Relaxed crystal structures

AlNbO4 (C2/m), relaxed in PBEsol:
{"group": "C2/m", "cell": {"a": 12.152, "b": 3.767, "c": 6.471, "beta": 107.79}, "sites": [["Al", "4i", 0.2019, 0, 0.3229], ["Nb", "4i", 0.1048, 0, 0.7348], ["O", "4i", 0.1407, 0, 0.0251], ["O", "4i", 0.263, 0, 0.6423], ["O", "4i", 0.057, 0, 0.3629], ["O", "4i", 0.3577, 0, 0.297]]}
